Relaxed structures: FeSi

Hydrostatic pressure was applied to FeSi. The atoms and the lattice relaxed at each pressure.

FeSi (Pm-3m), relaxed in TM (VASP):
{"group": "Pm-3m", "cell": {"a": 2.731}, "sites": [["Fe", "1a", 0, 0, 0], ["Si", "1b", 0.5, 0.5, 0.5]]}

FeSi (Pm-3m), relaxed in HSE03 (VASP):
{"group": "Pm-3m", "cell": {"a": 2.714}, "sites": [["Fe", "1a", 0, 0, 0], ["Si", "1b", 0.5, 0.5, 0.5]]}

FeSi (Pm-3m), relaxed in AM05 (SIESTA):
{"group": "Pm-3m", "cell": {"a": 2.727}, "sites": [["Fe", "1a", 0, 0, 0], ["Si", "1b", 0.5, 0.5, 0.5]]}

FeSi (Pm-3m), at 3 GPa, relaxed in r2SCAN (VASP):
{"group": "Pm-3m", "cell": {"a": 2.719}, "sites": [["Fe", "1a", 0, 0, 0], ["Si", "1b", 0.5, 0.5, 0.5]]}

FeSi (Pm-3m), at 3 GPa, relaxed in PBEsol (VASP):
{"group": "Pm-3m", "cell": {"a": 2.722}, "sites": [["Fe", "1a", 0, 0, 0], ["Si", "1b", 0.5, 0.5, 0.5]]}

FeSi (Pm-3m), at 3 GPa, relaxed in LDA (ABINIT):
{"group": "Pm-3m", "cell": {"a": 2.697}, "sites": [["Fe", "1a", 0, 0, 0], ["Si", "1b", 0.5, 0.5, 0.5]]}

FeSi (Pm-3m), at 3 GPa, relaxed in TM (VASP):
{"group": "Pm-3m", "cell": {"a": 2.721}, "sites": [["Fe", "1a", 0, 0, 0], ["Si", "1b", 0.5, 0.5, 0.5]]}

FeSi (Pm-3m), at 3 GPa, relaxed in MS2 (GPAW):
{"group": "Pm-3m", "cell": {"a": 2.733}, "sites": [["Fe", "1a", 0, 0, 0], ["Si", "1b", 0.5, 0.5, 0.5]]}

FeSi (Pm-3m), at 3 GPa, relaxed in HSE03 (VASP):
{"group": "Pm-3m", "cell": {"a": 2.706}, "sites": [["Fe", "1a", 0, 0, 0], ["Si", "1b", 0.5, 0.5, 0.5]]}

FeSi (Pm-3m), at 3 GPa, relaxed in HSE06 (VASP):
{"group": "Pm-3m", "cell": {"a": 2.703}, "sites": [["Fe", "1a", 0, 0, 0], ["Si", "1b", 0.5, 0.5, 0.5]]}

FeSi (Pm-3m), at 3 GPa, relaxed in AM05 (SIESTA):
{"group": "Pm-3m", "cell": {"a": 2.718}, "sites": [["Fe", "1a", 0, 0, 0], ["Si", "1b", 0.5, 0.5, 0.5]]}

FeSi (Pm-3m), at 6 GPa, relaxed in r2SCAN (VASP):
{"group": "Pm-3m", "cell": {"a": 2.709}, "sites": [["Fe", "1a", 0, 0, 0], ["Si", "1b", 0.5, 0.5, 0.5]]}

FeSi (Pm-3m), at 6 GPa, relaxed in PBEsol (VASP):
{"group": "Pm-3m", "cell": {"a": 2.713}, "sites": [["Fe", "1a", 0, 0, 0], ["Si", "1b", 0.5, 0.5, 0.5]]}

FeSi (Pm-3m), at 6 GPa, relaxed in LDA (ABINIT):
{"group": "Pm-3m", "cell": {"a": 2.688}, "sites": [["Fe", "1a", 0, 0, 0], ["Si", "1b", 0.5, 0.5, 0.5]]}

FeSi (Pm-3m), at 6 GPa, relaxed in TM (VASP):
{"group": "Pm-3m", "cell": {"a": 2.712}, "sites": [["Fe", "1a", 0, 0, 0], ["Si", "1b", 0.5, 0.5, 0.5]]}

FeSi (Pm-3m), at 6 GPa, relaxed in MS2 (GPAW):
{"group": "Pm-3m", "cell": {"a": 2.724}, "sites": [["Fe", "1a", 0, 0, 0], ["Si", "1b", 0.5, 0.5, 0.5]]}

FeSi (Pm-3m), at 6 GPa, relaxed in HSE03 (VASP):
{"group": "Pm-3m", "cell": {"a": 2.697}, "sites": [["Fe", "1a", 0, 0, 0], ["Si", "1b", 0.5, 0.5, 0.5]]}

FeSi (Pm-3m), at 6 GPa, relaxed in HSE06 (VASP):
{"group": "Pm-3m", "cell": {"a": 2.694}, "sites": [["Fe", "1a", 0, 0, 0], ["Si", "1b", 0.5, 0.5, 0.5]]}

FeSi (Pm-3m), at 6 GPa, relaxed in AM05 (SIESTA):
{"group": "Pm-3m", "cell": {"a": 2.709}, "sites": [["Fe", "1a", 0, 0, 0], ["Si", "1b", 0.5, 0.5, 0.5]]}

FeSi (Pm-3m), at 9 GPa, relaxed in r2SCAN (VASP):
{"group": "Pm-3m", "cell": {"a": 2.7}, "sites": [["Fe", "1a", 0, 0, 0], ["Si", "1b", 0.5, 0.5, 0.5]]}

FeSi (Pm-3m), at 9 GPa, relaxed in PBEsol (VASP):
{"group": "Pm-3m", "cell": {"a": 2.704}, "sites": [["Fe", "1a", 0, 0, 0], ["Si", "1b", 0.5, 0.5, 0.5]]}

FeSi (Pm-3m), at 9 GPa, relaxed in LDA (ABINIT):
{"group": "Pm-3m", "cell": {"a": 2.679}, "sites": [["Fe", "1a", 0, 0, 0], ["Si", "1b", 0.5, 0.5, 0.5]]}

FeSi (Pm-3m), at 9 GPa, relaxed in TM (VASP):
{"group": "Pm-3m", "cell": {"a": 2.703}, "sites": [["Fe", "1a", 0, 0, 0], ["Si", "1b", 0.5, 0.5, 0.5]]}

FeSi (Pm-3m), at 9 GPa, relaxed in MS2 (GPAW):
{"group": "Pm-3m", "cell": {"a": 2.715}, "sites": [["Fe", "1a", 0, 0, 0], ["Si", "1b", 0.5, 0.5, 0.5]]}

FeSi (Pm-3m), at 9 GPa, relaxed in HSE03 (VASP):
{"group": "Pm-3m", "cell": {"a": 2.689}, "sites": [["Fe", "1a", 0, 0, 0], ["Si", "1b", 0.5, 0.5, 0.5]]}

FeSi (Pm-3m), at 9 GPa, relaxed in HSE06 (VASP):
{"group": "Pm-3m", "cell": {"a": 2.686}, "sites": [["Fe", "1a", 0, 0, 0], ["Si", "1b", 0.5, 0.5, 0.5]]}

FeSi (Pm-3m), at 9 GPa, relaxed in AM05 (SIESTA):
{"group": "Pm-3m", "cell": {"a": 2.7}, "sites": [["Fe", "1a", 0, 0, 0], ["Si", "1b", 0.5, 0.5, 0.5]]}

FeSi (Pm-3m), at 12 GPa, relaxed in r2SCAN (VASP):
{"group": "Pm-3m", "cell": {"a": 2.692}, "sites": [["Fe", "1a", 0, 0, 0], ["Si", "1b", 0.5, 0.5, 0.5]]}

FeSi (Pm-3m), at 12 GPa, relaxed in PBEsol (VASP):
{"group": "Pm-3m", "cell": {"a": 2.695}, "sites": [["Fe", "1a", 0, 0, 0], ["Si", "1b", 0.5, 0.5, 0.5]]}

FeSi (Pm-3m), at 12 GPa, relaxed in LDA (ABINIT):
{"group": "Pm-3m", "cell": {"a": 2.671}, "sites": [["Fe", "1a", 0, 0, 0], ["Si", "1b", 0.5, 0.5, 0.5]]}

FeSi (Pm-3m), at 12 GPa, relaxed in TM (VASP):
{"group": "Pm-3m", "cell": {"a": 2.694}, "sites": [["Fe", "1a", 0, 0, 0], ["Si", "1b", 0.5, 0.5, 0.5]]}

FeSi (Pm-3m), at 12 GPa, relaxed in MS2 (GPAW):
{"group": "Pm-3m", "cell": {"a": 2.706}, "sites": [["Fe", "1a", 0, 0, 0], ["Si", "1b", 0.5, 0.5, 0.5]]}

FeSi (Pm-3m), at 12 GPa, relaxed in HSE03 (VASP):
{"group": "Pm-3m", "cell": {"a": 2.681}, "sites": [["Fe", "1a", 0, 0, 0], ["Si", "1b", 0.5, 0.5, 0.5]]}

FeSi (Pm-3m), at 12 GPa, relaxed in HSE06 (VASP):
{"group": "Pm-3m", "cell": {"a": 2.678}, "sites": [["Fe", "1a", 0, 0, 0], ["Si", "1b", 0.5, 0.5, 0.5]]}

FeSi (Pm-3m), at 12 GPa, relaxed in AM05 (SIESTA):
{"group": "Pm-3m", "cell": {"a": 2.692}, "sites": [["Fe", "1a", 0, 0, 0], ["Si", "1b", 0.5, 0.5, 0.5]]}
